Relaxed point defects in Cd4Te2SeS (I-42m)

Each is one defect in a periodic cell, named by the atoms that it adds and removes. Nearby atoms may have rearranged, and its site needn't be the most stable one. Unless it was free, the lattice is the bulk crystal's, which may come from another functional.

One interstitial P atom (Cd24PS6Se6Te12, charge -3), loosely relaxed in r2SCAN+rVV10:
49
Lattice="3.1312 -9.3936 -6.211 3.1312 9.3936 -6.211 9.3936 -3.1312 6.211" pbc="T T T"
Te 6.252 -3.132 -9.306
Cd 11.056 -1.447 -7.87
Cd 4.781 -1.402 -7.743
Cd 7.633 1.765 -7.7
Cd 7.839 -4.611 -7.58
Cd 4.35 5.046 -7.645
Se 3.245 -3.096 -6.378
Se 9.322 -2.853 -6.261
S 6.209 0.136 -6.293
S 6.138 6.31 -6.256
S 6.384 -6.167 -6.168
Se 9.23 3.242 -6.172
Se 3.367 -9.101 -6.14
Cd 11.025 -4.58 -5.089
Cd 11 1.561 -5.003
Cd 7.682 -1.368 -4.853
Cd 14.062 -1.387 -4.887
Cd 7.916 -7.737 -4.785
Cd 4.76 -4.695 -4.826
Cd 4.666 1.57 -4.841
Cd 7.765 5.032 -4.744
Cd 4.756 7.856 -4.726
Te 12.509 -3.059 -3.247
Te 3.104 0.007 -3.154
Te 9.352 0.157 -3.198
Te 6.161 3.213 -3.201
Te 6.193 -9.167 -3.079
Te 2.956 -5.98 -3.11
Te 9.38 -6.049 -3.073
Te 6.247 -3.045 -3.122
Cd 10.987 -7.846 -1.625
Cd 10.797 -1.596 -1.568
Cd 7.682 1.614 -1.451
Cd 1.73 1.806 -1.461
Te 9.287 4.747 -1.536
Cd 4.56 -1.608 -1.394
Cd 7.778 -4.624 -1.333
Cd 11.876 4.14 -0.761
S 9.423 -9.333 -0.171
Se 12.494 -0.131 -0.168
S 9.328 -3.011 -0.06
Se 6.184 -0.148 0.054
S 8.646 2.43 0.679
Cd 11.142 1.994 0.832
Cd 11.041 -4.54 1.096
Cd 7.899 -1.677 1.694
Te 9.371 -6.028 2.659
P 6.041 -2.87 2.907
Te 9.62 0.115 2.979

One interstitial P atom (Cd24PS6Se6Te12, charge -1), relaxed in r2SCAN+rVV10:
49
Lattice="3.1312 -9.3936 -6.211 3.1312 9.3936 -6.211 9.3936 -3.1312 6.211" pbc="T T T"
Te 6.408 -3.388 -9.538
Cd 4.907 -1.719 -7.89
Cd 11.06 -1.514 -7.692
Cd 4.817 4.834 -7.686
Cd 7.857 -4.789 -7.6
Cd 7.787 1.586 -7.548
P 6.662 -0.433 -6.621
Se 9.647 -3.313 -6.308
S 6.295 -6.219 -6.163
S 12.521 -0.014 -6.207
Se 15.573 -3.166 -6.051
S 5.022 -0.271 -5.288
Cd 8.1 -1.634 -4.987
Cd 7.861 4.772 -4.868
Cd 7.839 -7.791 -4.834
Cd 11.155 -4.884 -4.835
Cd 4.826 -4.603 -4.786
Cd 11.063 1.576 -4.791
Cd 4.846 7.761 -4.815
Cd 14.011 -1.454 -4.703
Cd 4.343 1.939 -4.467
Te 9.531 -0.072 -3.153
Te 6.3 -9.353 -3.127
Te 9.43 -6.261 -3.125
Te 3.221 -6.197 -3.133
Te 12.573 -3.216 -3.122
Te 6.41 -3.016 -3.142
Te 6.396 3.16 -3.115
Te 2.913 0.112 -2.787
Cd 7.934 -4.587 -1.451
Cd 4.735 -1.526 -1.487
Cd 7.932 1.491 -1.513
Cd 11.018 4.652 -1.454
Cd 10.887 -7.9 -1.4
Cd 11.009 -1.691 -1.421
Cd 1.417 1.711 -1.138
Se 12.502 0.104 -0.157
S 9.446 3.08 -0.152
Se 12.586 -6.327 -0.134
S 3.241 -3.1 -0.061
Se 6.365 -6.212 -0.036
S 9.508 -3.156 0.004
Se 6.357 -0.004 0.003
Cd 11.23 -4.568 1.332
Cd 10.851 1.561 1.278
Cd 7.988 -1.635 1.38
Te 9.527 -6.161 2.994
Te 6.352 -3.129 3.062
Te 9.411 0.019 3.109

One interstitial P atom (Cd24PS6Se6Te12, charge +1), relaxed in r2SCAN+rVV10:
49
Lattice="3.1312 -9.3936 -6.211 3.1312 9.3936 -6.211 9.3936 -3.1312 6.211" pbc="T T T"
Te 6.276 -3.249 -9.308
Te 9.142 -0.132 -8.969
Cd 4.418 -1.865 -7.794
Cd 7.74 -4.988 -7.692
Cd 4.857 4.845 -7.615
Cd 11.058 -1.577 -7.462
Cd 8.26 2.424 -7.465
S 5.636 0.184 -6.834
P 7.681 0.078 -6.644
Se 9.549 -3.516 -6.381
S 6.205 -6.379 -6.192
Se 3.167 9.324 -6.177
S 12.533 -0.091 -6.025
Cd 8.171 -1.859 -4.942
Cd 4.649 1.634 -4.89
Cd 10.992 -5.061 -4.82
Cd 4.737 -4.768 -4.833
Cd 4.732 7.7 -4.785
Cd 7.61 -7.835 -4.661
Cd 14.114 -1.673 -4.69
Cd 11.086 1.534 -4.675
Cd 7.834 4.91 -4.667
Te 6.297 -3.051 -3.266
Te 12.369 -3.251 -3.225
Te 3.187 0.009 -3.174
Te 9.329 -0.013 -3.166
Te 6.333 3.056 -3.231
Te 3.195 -6.264 -3.062
Te 9.317 -6.388 -3.026
Cd 8.063 -4.375 -1.551
Cd 4.727 -1.567 -1.463
Cd 11.012 -1.508 -1.52
Cd 1.587 1.512 -1.45
Cd 7.773 1.504 -1.396
Cd 10.887 4.609 -1.363
Cd 10.819 -8.037 -1.339
Se 12.542 0.113 -0.108
S 9.404 2.978 -0.073
S 3.237 -3.061 0.018
S 9.522 -2.961 -0.041
Se 12.367 -6.394 0.061
Se 6.167 0.001 0.12
Se 6.73 -5.767 0.287
Cd 10.889 -4.587 1.368
Cd 7.934 -1.581 1.393
Cd 10.911 1.552 1.387
Te 9.403 0.005 3.143
Te 9.47 -6.186 3.16
Te 6.36 -3.015 3.2

One interstitial P atom (Cd24PS6Se6Te12, charge -2, atomic moments summing to 0.6 μB), relaxed in r2SCAN+rVV10:
49
Lattice="3.1312 -9.3936 -6.211 3.1312 9.3936 -6.211 9.3936 -3.1312 6.211" pbc="T T T"
Te 6.218 -3.187 -9.335
Te 9.348 -0.016 -9.256
Cd 7.808 -4.795 -7.7
Cd 4.656 -1.55 -7.696
Cd 11.057 -1.526 -7.647
Cd 7.699 1.481 -7.59
Cd 4.862 4.684 -7.606
Se 9.366 -3.127 -6.321
S 6.224 -0.112 -6.275
S 6.31 -6.209 -6.206
Se 3.126 -3.122 -6.189
S 12.518 -0.004 -6.196
Se 9.327 3.1 -6.243
S 6.275 6.235 -6.174
Se 3.215 -9.373 -6.14
Se 3.493 3.099 -6.113
Cd 4.786 -4.702 -4.855
Cd 7.764 -1.583 -4.884
Cd 7.693 -7.822 -4.8
Cd 10.961 -4.567 -4.768
Cd 14.041 -1.53 -4.793
Cd 10.987 1.545 -4.822
Cd 7.815 4.737 -4.765
Cd 4.754 7.722 -4.76
Cd 4.926 1.442 -4.739
Te 9.362 -0.034 -3.299
Te 3.203 -6.264 -3.184
Te 9.413 -6.311 -3.198
Te 3.053 0.023 -3.2
Te 6.228 -3.108 -3.099
Te 12.461 -3.001 -3.016
Te 6.403 3.077 -3.023
Te 12.505 3.053 -3
Cd 7.817 -4.78 -1.509
Cd 4.481 -1.605 -1.463
Cd 10.884 -7.837 -1.362
Cd 10.971 4.827 -1.444
Cd 1.683 1.618 -1.344
Cd 10.897 -1.555 -1.213
Cd 7.978 1.67 -1.224
Se 5.956 0.002 -0.082
S 9.334 -3.446 -0.049
P 9.432 0.063 0.019
S 9.449 3.548 0.053
Cd 7.902 -1.546 1.209
Cd 10.898 1.618 1.315
Cd 10.827 -4.758 1.442
Te 6.335 -3.028 2.991
Te 9.383 -0.015 3.322

One interstitial P atom (Cd24PS6Se6Te12, atomic moments summing to 0.5 μB), relaxed in r2SCAN+rVV10:
49
Lattice="3.1312 -9.3936 -6.211 3.1312 9.3936 -6.211 9.3936 -3.1312 6.211" pbc="T T T"
Te 6.282 -3.097 -9.283
Te 6.343 3.062 -9.269
Cd 4.354 -1.825 -7.763
Cd 7.792 -4.821 -7.704
Cd 8.27 1.806 -7.682
Cd 11.045 -1.56 -7.636
Cd 4.866 4.736 -7.607
S 5.179 0.347 -6.695
Se 9.446 -3.259 -6.338
S 6.307 -6.29 -6.231
S 12.534 -0.099 -6.161
Se 3.136 9.36 -6.182
P 7.141 0.217 -6.083
Cd 7.883 -7.805 -4.895
Cd 10.973 -4.856 -4.924
Cd 4.776 -4.827 -4.79
Cd 7.938 -1.766 -4.775
Cd 11.081 1.49 -4.779
Cd 7.872 4.745 -4.821
Cd 4.775 7.79 -4.789
Cd 14.087 -1.59 -4.727
Cd 4.435 1.691 -4.64
Te 6.398 -9.403 -3.186
Te 12.379 -3.185 -3.238
Te 6.32 3.095 -3.186
Te 9.443 -6.315 -3.122
Te 6.286 -3.191 -3.101
Te 9.495 -0.077 -3.124
Te 12.595 3.09 -3.067
Te 3.116 -0.068 -2.987
Cd 8.118 -4.515 -1.46
Cd 7.945 1.548 -1.514
Cd 10.847 -8.007 -1.403
Cd 4.746 -1.643 -1.361
Cd 11.069 -1.547 -1.388
Cd 10.965 4.623 -1.42
Cd 1.601 1.585 -1.345
S 9.398 3.104 -0.09
S 3.194 -3.128 0.037
S 9.559 -3.05 0.022
Se 6.382 -0.022 -0.038
Se 12.475 0.197 0.011
Se 12.402 -6.445 0.093
Se 6.596 -6.043 0.066
Cd 10.93 -4.662 1.444
Cd 7.965 -1.61 1.418
Cd 10.865 1.716 1.435
Te 6.348 -3.135 3.1
Te 9.455 0.003 3.131

One interstitial B atom (BCd24S6Se6Te12, charge +3), relaxed in r2SCAN+rVV10:
49
Lattice="3.1312 -9.3936 -6.211 3.1312 9.3936 -6.211 9.3936 -3.1312 6.211" pbc="T T T"
Te 6.292 -3.044 -9.309
Cd 7.777 1.421 -7.722
Cd 7.844 -4.62 -7.638
Cd 4.68 -1.512 -7.639
Cd 11.026 -1.447 -7.598
Cd 4.739 4.589 -7.613
S 6.293 -0.07 -6.295
Se 9.307 3.055 -6.257
S 6.355 -6.112 -6.187
Se 3.181 -3.137 -6.207
Se 9.451 -3.098 -6.229
S 6.16 6.174 -6.201
Se 3.17 -9.224 -6.141
Cd 7.821 -1.492 -4.874
Cd 4.848 1.41 -4.879
Cd 10.952 1.545 -4.864
Cd 7.74 4.635 -4.885
Cd 4.739 7.797 -4.855
Cd 4.805 -4.663 -4.75
Cd 13.978 -1.372 -4.765
Cd 10.874 -4.678 -4.697
Cd 7.733 -7.55 -4.611
Te 6.32 -9.433 -3.195
Te 12.562 -3.134 -3.181
Te 9.448 -0.039 -3.158
Te 2.985 0.135 -3.2
Te 6.145 3.158 -3.161
Te 3.204 -6.254 -3.139
Te 6.291 -2.991 -3.071
Te 12.567 3.019 -3.122
Te 9.242 6.146 -3.051
Te 9.34 -6.113 -2.916
Cd 4.075 -1.983 -1.853
Cd 11.448 5.107 -1.826
Cd 7.875 1.65 -1.716
Cd 10.856 -1.732 -1.484
Cd 10.884 -7.779 -1.331
Cd 7.684 -4.601 -1.299
Cd 1.877 1.566 -1.129
Se 12.568 -0.218 -0.106
S 9.39 -9.333 -0.026
S 9.386 -3.198 -0.02
Se 6.705 0.33 0.39
S 9.119 2.587 0.445
B 8.29 1.174 1.215
Cd 10.882 -4.738 1.342
Cd 7.842 -1.95 1.471
Cd 11.38 1.394 1.496
Te 9.255 0.086 2.932

One interstitial B atom (BCd24S6Se6Te12, charge +1), relaxed in r2SCAN+rVV10:
49
Lattice="3.1312 -9.3936 -6.211 3.1312 9.3936 -6.211 9.3936 -3.1312 6.211" pbc="T T T"
Te 9.265 -0.149 -9.296
Te 6.027 -3.226 -9.021
Cd 4.935 -0.72 -7.807
Cd 7.864 1.671 -7.712
Cd 4.785 4.755 -7.742
Cd 10.797 -1.719 -7.521
Cd 7.833 -4.677 -7.299
S 6.23 -6.413 -6.281
S 12.366 -0.069 -6.272
Se 3.281 3.032 -6.333
S 6.122 6.247 -6.167
S 6.431 0.212 -6.122
Se 9.489 -3.269 -5.891
Cd 4.824 -4.776 -4.961
Cd 14.012 -1.469 -4.927
Cd 10.933 1.519 -4.873
Cd 7.665 -7.959 -4.822
Cd 7.836 -1.554 -4.847
Cd 7.734 4.768 -4.792
Cd 4.544 7.766 -4.824
Cd 4.806 1.586 -4.689
Cd 11.84 -5.674 -4.015
Te 3.145 -6.231 -3.262
Te 9.205 -6.233 -3.256
Te 12.357 -2.981 -3.262
Te 6.14 -3.072 -3.198
Te 3.119 -0.054 -3.208
Te 9.288 0.11 -3.124
Te 9.339 6.293 -3.106
Te 6.174 3.296 -3.008
B 13.186 -6.283 -2.294
Cd 10.555 -8.024 -1.63
Cd 7.775 -4.584 -1.519
Cd 10.819 -1.488 -1.464
Cd 1.547 1.521 -1.491
Cd 10.864 4.587 -1.533
Cd 4.523 -1.679 -1.397
Cd 7.745 1.653 -1.385
Se 12.617 -6.379 -0.383
S 9.323 -3.077 -0.135
Se 6.182 -0.064 -0.057
S 9.527 2.967 -0.077
Se 12.422 6.21 -0.075
Se 6.25 -6.163 -0.017
Cd 11.039 1.388 1.229
Cd 10.768 -4.513 1.315
Cd 7.802 -1.633 1.362
Te 9.422 -6.279 2.963
Te 9.365 -0.031 3.033

One interstitial B atom (BCd24S6Se6Te12, charge -1), loosely relaxed in r2SCAN+rVV10:
49
Lattice="3.1312 -9.3936 -6.211 3.1312 9.3936 -6.211 9.3936 -3.1312 6.211" pbc="T T T"
Te 6.291 -3.239 -9.257
Te 9.308 -0.027 -9.341
Cd 8.03 -4.806 -7.709
Cd 11.076 -1.486 -7.718
Cd 4.651 4.705 -7.695
Cd 4.834 -1.498 -7.626
Cd 7.742 1.534 -7.648
S 6.136 6.213 -6.266
S 6.392 -6.097 -6.156
Se 3.141 -2.987 -6.174
Se 9.434 -3.03 -6.243
S 6.29 0.024 -6.184
S 12.445 0.06 -6.176
Se 3.197 3.106 -6.193
Cd 4.737 -4.67 -4.854
Cd 11.031 -4.657 -4.872
Cd 14.058 -1.502 -4.892
Cd 7.729 -7.812 -4.78
Cd 7.818 -1.478 -4.767
Cd 10.888 1.555 -4.78
Cd 7.616 4.692 -4.79
Cd 4.643 7.717 -4.825
Cd 4.891 1.65 -4.727
Te 3.004 0.159 -3.25
Te 9.464 -6.291 -3.196
Te 3.131 -6.227 -3.182
Te 6.216 -3.074 -3.117
Te 12.615 -3.135 -3.137
Te 9.377 0.034 -2.994
Te 6.566 2.936 -2.94
Cd 4.327 -1.659 -1.597
Cd 10.868 4.88 -1.611
Cd 7.818 -4.741 -1.538
Cd 11.014 -1.625 -1.444
Cd 10.897 -7.711 -1.259
Cd 1.817 1.745 -1.27
Cd 8.371 1.149 -0.58
Se 5.827 0.123 -0.347
S 9.34 -3.168 -0.212
S 9.501 3.402 -0.075
Se 6.202 -6.245 -0.044
Se 0.05 0.009 -0.04
Cd 7.683 -1.456 0.868
Cd 10.77 -4.54 1.349
Cd 10.877 1.623 1.466
B 9.17 0.208 1.617
Te 6.207 -3.013 2.794
Te 9.348 -6.215 3.054
Te 8.887 -0.537 3.663

One interstitial B atom (BCd24S6Se6Te12, charge -3), relaxed in r2SCAN+rVV10:
49
Lattice="3.1312 -9.3936 -6.211 3.1312 9.3936 -6.211 9.3936 -3.1312 6.211" pbc="T T T"
Te 6.213 -3.129 -9.368
Te 9.359 0.042 -9.295
Cd 7.867 -4.752 -7.777
Cd 4.633 -1.469 -7.719
Cd 4.916 4.714 -7.708
Cd 10.978 -1.542 -7.638
Cd 7.647 1.463 -7.591
S 6.292 -6.245 -6.361
Se 3.209 -9.283 -6.169
Se 9.344 -3.088 -6.221
S 6.244 -0.106 -6.18
Se 9.275 3.031 -6.184
S 6.258 6.226 -6.165
S 12.422 -0.028 -6.14
Se 3.617 3.164 -6.121
Cd 7.684 -7.85 -4.958
Cd 4.743 -4.744 -5.038
Cd 4.737 7.777 -4.787
Cd 11.084 -4.43 -4.652
Cd 13.918 -1.611 -4.705
Cd 7.827 -1.495 -4.694
Cd 10.857 1.439 -4.675
Cd 7.762 4.71 -4.677
Cd 5.063 1.579 -4.618
Te 3.008 0.021 -3.388
Te 3.215 -6.286 -3.261
Te 9.409 -6.339 -3.349
Te 6.156 -3.196 -3.192
Te 12.504 3.084 -3.055
Te 9.338 -0.021 -2.905
Te 12.305 -2.806 -2.755
Te 6.609 3.004 -2.782
Cd 7.71 -4.953 -1.619
Cd 4.333 -1.697 -1.633
Cd 11.018 4.96 -1.566
Cd 10.721 -7.948 -1.451
Cd 1.627 1.588 -1.538
Cd 10.584 -1.245 -0.486
Cd 8.206 1.455 -0.517
Se 5.833 -0.075 -0.302
S 9.141 -3.533 -0.164
Se 12.434 -6.299 -0.112
S 9.539 3.757 0.031
Cd 7.789 -1.515 0.978
B 9.372 0.104 0.978
Cd 11.024 1.763 0.962
Cd 10.757 -4.769 1.265
Te 6.326 -2.902 2.933
Te 9.605 0.336 3.253

One interstitial B atom (BCd24S6Se6Te12, charge -2, atomic moments summing to 0.6 μB), loosely relaxed in r2SCAN+rVV10:
49
Lattice="3.1312 -9.3936 -6.211 3.1312 9.3936 -6.211 9.3936 -3.1312 6.211" pbc="T T T"
Te 6.183 -3.137 -9.289
Te 9.341 0.038 -9.322
Cd 7.883 -4.741 -7.72
Cd 11.033 -1.469 -7.673
Cd 4.637 -1.405 -7.701
Cd 7.668 1.486 -7.604
Cd 4.806 4.707 -7.609
S 6.289 -6.25 -6.335
Se 9.356 -3.005 -6.261
S 6.214 -0.027 -6.177
Se 9.286 3.052 -6.193
Se 3.203 -9.261 -6.148
S 6.237 6.216 -6.136
Se 3.403 3.194 -6.034
Cd 7.715 -7.882 -4.955
Cd 4.761 -4.768 -4.954
Cd 10.94 1.475 -4.762
Cd 4.691 7.754 -4.774
Cd 11.035 -4.372 -4.684
Cd 13.934 -1.542 -4.717
Cd 7.795 -1.448 -4.736
Cd 7.746 4.689 -4.666
Cd 4.955 1.599 -4.618
Te 9.416 -6.31 -3.38
Te 3.06 -0.032 -3.287
Te 3.165 -6.238 -3.184
Te 6.205 -3.171 -3.176
Te 9.384 0.018 -3.012
Te 12.477 3.089 -3.016
Te 12.319 -2.789 -2.794
Te 6.55 2.994 -2.8
Cd 7.717 -4.963 -1.63
Cd 10.837 -7.797 -1.49
Cd 4.437 -1.722 -1.528
Cd 1.667 1.59 -1.507
Cd 11.009 4.973 -1.531
Cd 10.552 -1.326 -0.683
Cd 8.293 1.512 -0.701
S 9.255 -3.626 -0.176
Se 6.001 -0.071 -0.246
Se 12.518 -6.285 -0.082
S 9.392 -9.349 -0.013
S 9.516 3.758 0.063
B 9.36 0.059 0.82
Cd 7.832 -1.723 0.902
Cd 10.885 1.801 1.19
Cd 10.823 -4.824 1.356
Te 6.307 -2.951 2.926
Te 9.294 -0.055 3.14

One interstitial B atom (BCd24S6Se6Te12, atomic moments summing to 0.6 μB), loosely relaxed in r2SCAN+rVV10:
49
Lattice="3.1312 -9.3936 -6.211 3.1312 9.3936 -6.211 9.3936 -3.1312 6.211" pbc="T T T"
Te 9.278 -0.121 -9.303
Te 6.05 -3.388 -9.064
Cd 4.668 -0.573 -7.878
Cd 7.87 1.672 -7.693
Cd 4.736 4.791 -7.727
Cd 10.788 -1.69 -7.512
Cd 7.842 -4.699 -7.318
Se 3.256 2.994 -6.381
S 6.253 -6.456 -6.275
S 12.345 -0.007 -6.311
S 6.329 0.229 -6.219
S 6.085 6.277 -6.139
Se 9.415 -3.214 -5.904
Cd 14.031 -1.395 -4.982
Cd 4.851 -4.843 -4.912
Cd 7.724 -1.499 -4.908
Cd 7.725 -7.974 -4.817
Cd 10.935 1.533 -4.83
Cd 7.715 4.774 -4.816
Cd 4.78 1.586 -4.69
Cd 4.454 7.707 -4.667
Cd 11.999 -5.634 -3.894
Te 12.174 -2.795 -3.491
Te 9.288 -6.216 -3.31
Te 3.125 -6.228 -3.215
Te 6.153 -3.087 -3.18
Te 3.095 -0.08 -3.233
Te 9.207 0.139 -3.144
Te 9.317 6.259 -3.077
Te 6.194 3.266 -3.013
B 13.366 -5.918 -2.129
Cd 10.614 -7.989 -1.623
Cd 7.847 -4.604 -1.549
Cd 10.747 -1.488 -1.493
Cd 1.54 1.498 -1.491
Cd 10.87 4.577 -1.486
Cd 4.504 -1.674 -1.399
Cd 7.757 1.672 -1.323
Se 12.601 -6.535 -0.327
S 9.406 -3.165 -0.107
Se 6.269 -6.141 -0.027
Se 6.22 -0.123 -0.04
S 9.553 2.951 -0.018
Se 12.438 6.198 -0.028
Cd 11.02 -4.732 1.128
Cd 11.059 1.323 1.285
Cd 7.844 -1.741 1.37
Te 9.441 -6.215 2.938
Te 9.335 -0.086 3.029

One interstitial B atom (BCd24S6Se6Te12, charge +2, atomic moments summing to 0.6 μB), relaxed in r2SCAN+rVV10:
49
Lattice="3.1312 -9.3936 -6.211 3.1312 9.3936 -6.211 9.3936 -3.1312 6.211" pbc="T T T"
Te 6.133 -3.223 -9.323
Te 9.191 0.067 -9.253
Te 6.178 3.279 -9.208
Cd 7.743 -4.725 -7.618
Cd 4.767 -1.5 -7.599
Cd 10.803 -1.313 -7.461
Cd 7.645 1.633 -7.506
Cd 4.586 4.833 -7.516
S 6.154 -6.27 -6.306
Se 3.281 -3.273 -6.228
Se 9.295 -3.075 -6.187
S 6.198 0.033 -6.134
S 12.407 0.13 -6.112
Se 9.335 3.2 -6.112
S 6.146 6.317 -6.104
Cd 7.525 -7.745 -4.778
Cd 10.945 -4.634 -4.802
Cd 14.034 -1.332 -4.779
Cd 7.756 4.876 -4.754
Cd 4.823 -4.798 -4.697
Cd 7.718 -1.471 -4.74
Cd 4.762 1.612 -4.721
Cd 4.568 7.808 -4.738
Cd 10.884 1.599 -4.632
Te 9.378 -6.35 -3.259
Te 12.655 -3.144 -3.211
Te 6.263 -3.091 -2.978
Te 3.206 0.049 -2.988
Te 9.343 -0.041 -2.954
Te 6.342 3.182 -3.01
Cd 7.834 -4.861 -1.508
Cd 11.151 -1.597 -1.516
Cd 1.449 1.623 -1.505
Cd 10.865 4.915 -1.431
Cd 10.771 -7.737 -1.272
Cd 7.904 1.641 -1.276
Cd 4.613 -1.655 -1.239
S 10.023 -3.76 -0.467
S 9.363 3.319 -0.057
Se 12.462 -12.389 0.042
Se 12.447 0.027 0.117
Se 6.295 -0.063 0.364
Cd 8.596 -2.387 0.783
Cd 10.72 1.668 1.342
Cd 11.234 -4.873 1.562
B 7.248 -1.025 1.874
Te 6.204 -2.666 3.025
Te 8.974 -0.011 2.951
Te 9.311 -6.108 3.164

One interstitial F atom (Cd24FS6Se6Te12, charge +1), relaxed in r2SCAN+rVV10:
49
Lattice="3.1312 -9.3936 -6.211 3.1312 9.3936 -6.211 9.3936 -3.1312 6.211" pbc="T T T"
Te 6.234 -3.12 -9.31
Cd 7.558 1.622 -7.726
Cd 7.765 -4.712 -7.622
Cd 4.732 -1.483 -7.618
Cd 4.598 4.972 -7.632
Cd 10.756 -1.258 -7.451
S 6.286 -6.267 -6.225
Se 9.375 -3.104 -6.209
S 6.211 0.07 -6.226
Se 3.257 -9.325 -6.07
Cd 10.941 1.588 -4.894
Cd 7.826 4.617 -4.935
Cd 7.806 -7.796 -4.833
Cd 4.79 -4.722 -4.846
Cd 10.968 -4.703 -4.774
Cd 7.754 -1.44 -4.835
Cd 14.059 -1.438 -4.807
Cd 4.732 1.625 -4.814
Cd 4.837 7.726 -4.713
Te 12.577 -3.108 -3.168
Te 9.396 0.066 -3.152
Te 6.16 -9.245 -3.113
Te 9.381 -6.262 -3.136
Te 2.988 -6.018 -3.135
Te 6.257 -3.074 -3.148
Te 3.164 0.022 -3.134
Te 6.289 3.201 -3.096
Cd 7.891 -4.593 -1.493
Cd 11.003 -1.518 -1.525
Cd 10.887 -7.834 -1.424
Cd 4.667 -1.586 -1.408
Cd 1.653 1.617 -1.435
Cd 7.826 1.577 -1.411
Cd 10.953 4.659 -0.854
Se 6.251 -6.294 -0.217
S 9.53 -3.12 -0.174
S 9.387 -9.345 -0.001
Se 12.539 -6.266 -0.039
S 3.168 -3.119 0.006
Se 12.516 0.107 -0.035
Se 6.298 -0.066 0.052
S 9.319 3.059 0.101
Cd 10.989 -4.604 1.321
Cd 8.067 -1.661 1.276
Cd 10.873 1.556 1.497
Te 6.844 -3.692 2.907
Te 9.142 -5.959 2.992
F 5.396 -2.159 3.103
Te 9.329 -0.053 3.152

One interstitial F atom (Cd24FS6Se6Te12, atomic moments summing to 0.6 μB), loosely relaxed in r2SCAN+rVV10:
49
Lattice="3.1312 -9.3936 -6.211 3.1312 9.3936 -6.211 9.3936 -3.1312 6.211" pbc="T T T"
Te 6.242 -3.102 -9.314
Cd 7.654 1.541 -7.671
Cd 7.771 -4.702 -7.622
Cd 4.726 -1.494 -7.607
Cd 4.733 4.77 -7.609
Cd 10.784 -1.26 -7.426
Se 3.172 -9.347 -6.177
S 6.268 -6.238 -6.229
Se 9.368 -3.103 -6.181
S 6.222 0.029 -6.196
Se 3.131 3.174 -6.203
Cd 7.749 4.723 -4.921
Cd 7.777 -7.767 -4.804
Cd 4.771 -4.705 -4.83
Cd 10.995 -4.709 -4.781
Cd 7.753 -1.466 -4.78
Cd 14.066 -1.46 -4.826
Cd 4.734 1.571 -4.783
Cd 10.996 1.63 -4.81
Cd 4.763 7.779 -4.778
Te 12.575 -3.101 -3.152
Te 6.157 -9.284 -3.136
Te 3.105 -6.17 -3.138
Te 9.375 -6.232 -3.115
Te 6.258 -3.102 -3.096
Te 3.126 0.025 -3.115
Te 9.403 0.064 -3.128
Te 6.27 3.203 -3.113
Cd 10.985 -1.547 -1.487
Cd 10.893 -7.832 -1.418
Cd 7.875 -4.621 -1.392
Cd 4.644 -1.582 -1.407
Cd 1.616 1.641 -1.426
Cd 7.866 1.652 -1.428
Cd 10.956 4.648 -1.218
Se 6.234 -6.321 -0.128
S 9.496 -3.088 -0.122
S 9.396 -9.323 0.029
Se 12.52 -6.241 -0.008
S 3.12 -3.095 -0.015
Se 6.257 0.04 -0.022
S 9.368 3.134 0.04
Cd 7.94 -1.545 1.279
Cd 10.905 -4.609 1.372
Cd 10.894 1.609 1.442
Te 6.828 -3.69 2.625
Te 9.428 -6.225 3.128
F 5.321 -2.002 3.135
Te 9.349 0.003 3.115
